Relaxed surfaces of Sm2RhGe2 (C2/m)

Miller indices refer to the conventional cell with roughly a = 10.7 Å, b = 4.3 Å, c = 10.5 Å, beta = 117.5°. A slab's termination, or an adsorbate's site, needn't be the most stable one. Unless it was free, the lattice is the bulk crystal's, which may come from another functional.

A (20-1) slab (12 Ge, 6 Rh and 12 Sm atoms), relaxed in r2SCAN:
30
Lattice="4.3392 0 0 2.1696 9.3443 0 0 0 29.4284" pbc="T T F"
Sm 2.17 6.266 7.886
Sm 4.339 1.222 7.965
Ge 4.339 4.218 8.108
Ge 4.339 8.345 8.535
Rh 2.17 3.254 8.788
Rh 4.339 6.198 9.996
Ge 2.17 1.074 10.128
Ge 2.17 5.137 10.792
Sm 2.17 8.207 10.775
Sm 4.339 3.011 11.072
Sm 4.339 6.054 13.07
Sm 2.17 0.902 13.314
Ge 2.17 3.944 13.314
Ge 2.17 8.036 13.918
Rh 4.339 2.923 14.105
Rh 2.17 5.868 15.324
Ge 4.339 0.754 15.511
Ge 4.339 4.847 16.114
Sm 4.339 7.888 16.115
Sm 2.17 2.736 16.359
Sm 2.17 5.779 18.356
Ge 4.339 3.654 18.637
Sm 4.339 0.584 18.653
Ge 4.339 7.716 19.301
Rh 2.17 2.592 19.433
Rh 4.339 5.537 20.64
Ge 2.17 0.446 20.893
Ge 2.17 4.572 21.321
Sm 4.339 2.525 21.542
Sm 2.17 7.569 21.464

A (001) slab (8 Ge, 4 Rh and 8 Sm atoms), relaxed in r2SCAN:
20
Lattice="4.3392 0 0 2.1696 5.3444 0 0 0 31.956" pbc="T T F"
Sm 4.339 1.341 7.751
Ge 4.339 4.573 7.83
Sm 2.17 3.741 9.708
Rh 2.17 0.774 9.885
Ge 4.339 1.55 10.806
Ge 4.339 4.218 11.849
Rh 2.17 5.073 12.768
Sm 2.17 1.997 12.893
Ge 4.339 1.22 14.895
Sm 4.339 4.368 14.891
Sm 2.17 1.945 17.065
Ge 2.17 5.092 17.061
Sm 4.339 4.316 19.063
Rh 4.339 1.24 19.188
Ge 2.17 2.095 20.107
Ge 2.17 4.762 21.15
Rh 2.17 0.194 22.071
Sm 4.339 2.571 22.248
Ge 2.17 1.74 24.126
Sm 2.17 4.972 24.206
